Relaxed structures: R3m MoS2(0001) on I-42d CuInS2(101)

8 cells of MoS2(0001) on 2 of CuInS2(101), with [10-10] along [010]; the film is strained by −0.1% and −2.5% in the plane and +1.0% along its normal. The learned potential PET-MAD placed the film on the substrate, for up to three pairs of terminations. DFT then relaxed up to 6 Å on each side of the interface, with the rest of the substrate held and the rest of the film rigid, and the same atoms of each slab alone.

The interface (20 Cu, 20 In, 32 Mo and 104 S atoms), relaxed in r2SCAN+rVV10:
176
Lattice="5.4971 0 0 0 12.3887 0 0 0 61.44" pbc="T T F"
S 1.353 5.666 6.685
S 4.101 11.86 6.685
S 4.359 3.288 7.886
S 1.611 9.483 7.886
In 3.139 1.217 7.97
In 0.39 7.411 7.97
In 2.766 5.019 8.55
In 0.017 11.214 8.55
S 1.266 0.827 9.468
S 4.014 7.021 9.468
Cu 5.394 2.672 9.826
Cu 2.646 8.867 9.826
S 1.237 4.461 10.47
S 3.985 10.655 10.47
Cu 2.767 0.115 11.072
Cu 0.018 6.309 11.072
S 4.109 1.922 11.581
S 1.361 8.117 11.581
In 2.748 3.852 12.329
In 0 10.046 12.329
S 4.282 5.705 12.945
S 1.534 11.899 12.945
In 0 1.364 13.561
In 2.748 7.559 13.561
S 1.374 3.289 14.32
S 4.123 9.483 14.32
Cu 0 5.071 14.793
Cu 2.748 11.266 14.793
S 3.963 0.73 15.408
S 1.215 6.925 15.408
Cu 2.748 2.584 16.024
Cu 0 8.778 16.024
S 4.123 4.367 16.497
S 1.374 10.561 16.497
In 0 0.097 17.256
In 2.748 6.291 17.256
S 1.534 1.95 17.872
S 4.282 8.144 17.872
In 0 3.803 18.487
In 2.748 9.998 18.487
S 1.374 5.728 19.246
S 4.123 11.922 19.246
Cu 2.748 1.316 19.719
Cu 0 7.51 19.719
S 3.963 3.17 20.335
S 1.215 9.364 20.335
Cu 2.748 5.023 20.951
Cu 0 11.217 20.951
S 1.374 0.611 21.423
S 4.123 6.806 21.423
In 0 2.536 22.182
In 2.748 8.73 22.182
S 1.534 4.389 22.798
S 4.282 10.584 22.798
In 2.748 0.048 23.414
In 0 6.243 23.414
S 4.123 1.972 24.172
S 1.374 8.167 24.172
Cu 2.748 3.755 24.645
Cu 0 9.95 24.645
S 3.963 5.609 25.261
S 1.215 11.803 25.261
Cu 0.033 1.291 25.858
Cu 2.745 7.457 25.866
S 4.12 9.237 26.325
S 1.387 3.072 26.361
In 5.461 4.937 27.138
In 2.737 11.137 27.098
S 4.181 0.686 27.623
S 1.513 6.807 27.695
In 2.662 2.504 28.436
In 5.443 8.637 28.35
Cu 0.236 0.315 29.104
S 1.239 10.678 29.061
S 4.122 4.416 29.215
Cu 3.103 6.441 29.196
Cu 2.748 9.474 29.967
S 1.349 1.747 30.305
S 4.212 7.981 30.332
Cu 5.43 3.383 30.713
S 5.394 0.481 33.031
S 5.392 3.594 32.999
S 2.653 5.146 33.021
S 5.402 6.686 33.043
S 5.396 9.786 33.038
S 2.651 11.331 33.026
S 2.676 2.045 33.055
S 2.624 8.24 33.056
Mo 3.576 0.492 34.61
Mo 0.831 2.039 34.584
Mo 3.573 3.596 34.605
Mo 0.829 5.139 34.595
Mo 3.571 6.688 34.603
Mo 0.812 8.236 34.618
Mo 3.57 9.786 34.606
Mo 0.827 11.332 34.606
S 5.406 0.5 36.167
S 2.647 2.045 36.17
S 5.405 3.585 36.153
S 2.647 5.14 36.169
S 5.394 6.676 36.174
S 2.647 8.235 36.177
S 5.391 9.789 36.178
S 2.65 11.333 36.174
S 1.706 0.493 39.28
S 4.454 2.042 39.28
S 1.706 3.59 39.28
S 4.454 5.139 39.28
S 1.706 6.687 39.28
S 4.454 8.236 39.28
S 1.706 9.784 39.28
S 4.454 11.333 39.28
Mo 5.377 0.492 40.847
Mo 2.629 2.04 40.847
Mo 5.377 3.589 40.847
Mo 2.629 5.137 40.847
Mo 5.377 6.686 40.847
Mo 2.629 8.235 40.847
Mo 5.377 9.783 40.847
Mo 2.629 11.332 40.847
S 1.705 0.492 42.413
S 4.454 2.04 42.413
S 1.705 3.589 42.413
S 4.454 5.138 42.413
S 1.705 6.686 42.413
S 4.454 8.235 42.413
S 1.705 9.783 42.413
S 4.454 11.332 42.413
S 3.538 0.493 45.547
S 0.789 2.042 45.547
S 3.538 3.59 45.547
S 0.789 5.139 45.547
S 3.538 6.687 45.547
S 0.789 8.236 45.547
S 3.538 9.784 45.547
S 0.789 11.333 45.547
Mo 1.712 0.492 47.114
Mo 4.461 2.04 47.114
Mo 1.712 3.589 47.114
Mo 4.461 5.137 47.114
Mo 1.712 6.686 47.114
Mo 4.461 8.235 47.114
Mo 1.712 9.783 47.114
Mo 4.461 11.332 47.114
S 3.537 0.492 48.68
S 0.789 2.04 48.68
S 3.537 3.589 48.68
S 0.789 5.138 48.68
S 3.537 6.686 48.68
S 0.789 8.235 48.68
S 3.537 9.783 48.68
S 0.789 11.332 48.68
S 5.353 0.495 51.716
S 2.604 2.044 51.716
S 5.353 3.593 51.716
S 2.604 5.141 51.716
S 5.353 6.69 51.716
S 2.604 8.239 51.716
S 5.353 9.787 51.716
S 2.604 11.336 51.716
Mo 3.527 0.493 53.28
Mo 0.778 2.041 53.28
Mo 3.527 3.59 53.28
Mo 0.778 5.138 53.28
Mo 3.527 6.687 53.28
Mo 0.778 8.236 53.28
Mo 3.527 9.784 53.28
Mo 0.778 11.333 53.28
S 5.352 0.493 54.846
S 2.604 2.042 54.846
S 5.352 3.591 54.846
S 2.604 5.139 54.846
S 5.352 6.688 54.846
S 2.604 8.236 54.846
S 5.352 9.785 54.846
S 2.604 11.334 54.846

The strained slab of R3m MoS2(0001) alone (32 Mo and 64 S atoms), relaxed in r2SCAN+rVV10:
96
Lattice="5.4971 0 0 0 12.3887 0 0 0 35.84" pbc="T T F"
S 5.387 0.461 7.053
S 2.639 2.011 7.053
S 5.387 3.559 7.053
S 2.638 5.107 7.053
S 5.386 6.655 7.052
S 2.638 8.204 7.053
S 5.387 9.753 7.053
S 2.638 11.301 7.053
Mo 3.559 0.46 8.618
Mo 0.811 2.009 8.618
Mo 3.559 3.558 8.618
Mo 0.811 5.106 8.618
Mo 3.56 6.654 8.618
Mo 0.811 8.203 8.617
Mo 3.56 9.752 8.618
Mo 0.811 11.3 8.618
S 5.385 0.461 10.182
S 2.637 2.01 10.183
S 5.385 3.559 10.182
S 2.637 5.108 10.182
S 5.386 6.655 10.182
S 2.636 8.202 10.182
S 5.385 9.753 10.182
S 2.637 11.301 10.182
S 1.704 0.465 13.222
S 4.453 2.013 13.222
S 1.704 3.562 13.222
S 4.453 5.111 13.222
S 1.704 6.659 13.222
S 4.453 8.208 13.222
S 1.704 9.756 13.222
S 4.453 11.305 13.222
Mo 5.376 0.463 14.789
Mo 2.627 2.012 14.789
Mo 5.376 3.561 14.789
Mo 2.627 5.109 14.789
Mo 5.376 6.658 14.789
Mo 2.627 8.206 14.789
Mo 5.376 9.755 14.789
Mo 2.627 11.303 14.789
S 1.704 0.464 16.355
S 4.452 2.012 16.355
S 1.704 3.561 16.355
S 4.452 5.109 16.355
S 1.704 6.658 16.355
S 4.452 8.207 16.355
S 1.704 9.755 16.355
S 4.452 11.304 16.355
S 3.537 0.465 19.489
S 0.788 2.013 19.489
S 3.537 3.562 19.489
S 0.788 5.111 19.489
S 3.537 6.659 19.489
S 0.788 8.208 19.489
S 3.537 9.756 19.489
S 0.788 11.305 19.489
Mo 1.711 0.463 21.056
Mo 4.46 2.012 21.056
Mo 1.711 3.561 21.056
Mo 4.46 5.109 21.056
Mo 1.711 6.658 21.056
Mo 4.46 8.206 21.056
Mo 1.711 9.755 21.056
Mo 4.46 11.303 21.056
S 3.536 0.464 22.622
S 0.788 2.012 22.622
S 3.536 3.561 22.622
S 0.788 5.109 22.622
S 3.536 6.658 22.622
S 0.788 8.207 22.622
S 3.536 9.755 22.622
S 0.788 11.304 22.622
S 5.351 0.467 25.657
S 2.603 2.016 25.657
S 5.351 3.564 25.657
S 2.603 5.113 25.657
S 5.351 6.662 25.657
S 2.603 8.21 25.657
S 5.351 9.759 25.657
S 2.603 11.307 25.657
Mo 3.526 0.465 27.222
Mo 0.777 2.013 27.222
Mo 3.526 3.562 27.222
Mo 0.777 5.11 27.222
Mo 3.526 6.659 27.222
Mo 0.777 8.207 27.222
Mo 3.526 9.756 27.222
Mo 0.777 11.305 27.222
S 5.351 0.465 28.788
S 2.603 2.014 28.788
S 5.351 3.563 28.788
S 2.603 5.111 28.788
S 5.351 6.66 28.788
S 2.603 8.208 28.788
S 5.351 9.757 28.788
S 2.603 11.306 28.788

The interface (20 Cu, 20 In, 32 Mo and 104 S atoms), relaxed in r2SCAN+rVV10:
176
Lattice="5.4971 0 0 0 12.3887 0 0 0 61.44" pbc="T T F"
S 1.465 2.058 6.563
S 4.213 8.253 6.563
Cu 5.491 0.662 7.2
Cu 2.743 6.857 7.2
Cu 0.31 3.42 7.851
Cu 3.058 9.614 7.851
S 1.242 5.568 8.03
S 3.99 11.762 8.03
In 2.645 1.441 8.611
In 5.393 7.635 8.611
S 4.224 3.237 9.395
S 1.476 9.432 9.395
In 2.75 5.154 9.979
In 0.001 11.348 9.979
S 1.394 0.859 10.718
S 4.143 7.053 10.718
Cu 0.013 2.629 11.201
Cu 2.761 8.823 11.201
S 1.215 4.486 11.813
S 3.963 10.68 11.813
Cu 2.748 0.145 12.428
Cu 0 6.339 12.428
S 4.123 1.927 12.901
S 1.374 8.122 12.901
In 2.748 3.852 13.66
In 0 10.046 13.66
S 4.282 5.705 14.276
S 1.534 11.899 14.276
In 0 1.364 14.892
In 2.748 7.559 14.892
S 1.374 3.289 15.651
S 4.123 9.483 15.651
Cu 0 5.071 16.123
Cu 2.748 11.266 16.123
S 3.963 0.73 16.739
S 1.215 6.925 16.739
Cu 2.748 2.584 17.355
Cu 0 8.778 17.355
S 4.123 4.367 17.828
S 1.374 10.561 17.828
In 0 0.097 18.586
In 2.748 6.291 18.586
S 1.534 1.95 19.202
S 4.282 8.144 19.202
In 0 3.803 19.818
In 2.748 9.998 19.818
S 1.374 5.728 20.577
S 4.123 11.922 20.577
Cu 2.748 1.316 21.05
Cu 0 7.51 21.05
S 3.963 3.17 21.665
S 1.215 9.364 21.665
Cu 2.748 5.023 22.281
Cu 0 11.217 22.281
S 1.374 0.611 22.754
S 4.123 6.806 22.754
In 0 2.536 23.513
In 2.748 8.73 23.513
S 1.534 4.389 24.128
S 4.282 10.584 24.128
In 2.748 0.048 24.744
In 0 6.243 24.744
S 4.108 1.974 25.502
S 1.366 8.165 25.503
Cu 2.734 3.771 26.005
Cu 5.49 9.961 26
S 3.977 5.618 26.586
S 1.23 11.809 26.592
Cu 5.396 1.19 27.254
Cu 2.651 7.388 27.265
S 1.256 3.042 27.613
S 4.014 9.242 27.613
In 0.029 5.068 28.483
In 2.781 11.262 28.488
S 4.365 0.603 29.207
In 3.089 2.64 29.161
S 1.607 6.798 29.208
In 0.343 8.844 29.167
S 3.991 4.523 30.275
S 1.33 10.66 30.332
S 5.35 7.044 33.15
S 5.358 0.856 33.151
S 2.609 2.403 33.151
S 5.37 3.946 33.176
S 2.598 5.502 33.164
S 2.603 8.594 33.152
S 5.336 10.141 33.163
S 2.612 11.703 33.163
Mo 3.535 0.856 34.727
Mo 0.785 2.399 34.733
Mo 3.534 3.952 34.723
Mo 0.779 5.5 34.734
Mo 3.526 7.049 34.726
Mo 0.777 8.595 34.721
Mo 3.52 10.145 34.728
Mo 0.779 11.693 34.718
S 5.357 0.848 36.293
S 2.613 2.404 36.293
S 5.355 3.949 36.299
S 2.608 5.499 36.295
S 5.35 7.051 36.293
S 2.598 8.596 36.292
S 5.351 10.145 36.288
S 2.602 11.697 36.292
S 1.658 0.855 39.403
S 4.407 2.404 39.403
S 1.658 3.952 39.403
S 4.407 5.501 39.403
S 1.658 7.05 39.403
S 4.407 8.598 39.403
S 1.658 10.147 39.403
S 4.407 11.695 39.403
Mo 5.33 0.854 40.97
Mo 2.582 2.402 40.97
Mo 5.33 3.951 40.97
Mo 2.582 5.5 40.97
Mo 5.33 7.048 40.97
Mo 2.582 8.597 40.97
Mo 5.33 10.146 40.97
Mo 2.582 11.694 40.97
S 1.658 0.854 42.536
S 4.407 2.403 42.536
S 1.658 3.951 42.536
S 4.407 5.5 42.536
S 1.658 7.048 42.536
S 4.407 8.597 42.536
S 1.658 10.146 42.536
S 4.407 11.694 42.536
S 3.491 0.855 45.67
S 0.742 2.404 45.67
S 3.491 3.952 45.67
S 0.742 5.501 45.67
S 3.491 7.05 45.67
S 0.742 8.598 45.67
S 3.491 10.147 45.67
S 0.742 11.695 45.67
Mo 1.665 0.854 47.237
Mo 4.414 2.402 47.237
Mo 1.665 3.951 47.237
Mo 4.414 5.5 47.237
Mo 1.665 7.048 47.237
Mo 4.414 8.597 47.237
Mo 1.665 10.146 47.237
Mo 4.414 11.694 47.237
S 3.49 0.854 48.803
S 0.742 2.403 48.803
S 3.49 3.951 48.803
S 0.742 5.5 48.803
S 3.49 7.048 48.803
S 0.742 8.597 48.803
S 3.49 10.146 48.803
S 0.742 11.694 48.803
S 5.306 0.858 51.839
S 2.557 2.406 51.839
S 5.306 3.955 51.839
S 2.557 5.504 51.839
S 5.306 7.052 51.839
S 2.557 8.601 51.839
S 5.306 10.149 51.839
S 2.557 11.698 51.839
Mo 3.48 0.855 53.403
Mo 0.731 2.404 53.403
Mo 3.48 3.952 53.403
Mo 0.731 5.501 53.403
Mo 3.48 7.049 53.403
Mo 0.731 8.598 53.403
Mo 3.48 10.147 53.403
Mo 0.731 11.695 53.403
S 5.305 0.856 54.969
S 2.557 2.405 54.969
S 5.305 3.953 54.969
S 2.557 5.502 54.969
S 5.305 7.05 54.969
S 2.557 8.599 54.969
S 5.305 10.147 54.969
S 2.557 11.696 54.969
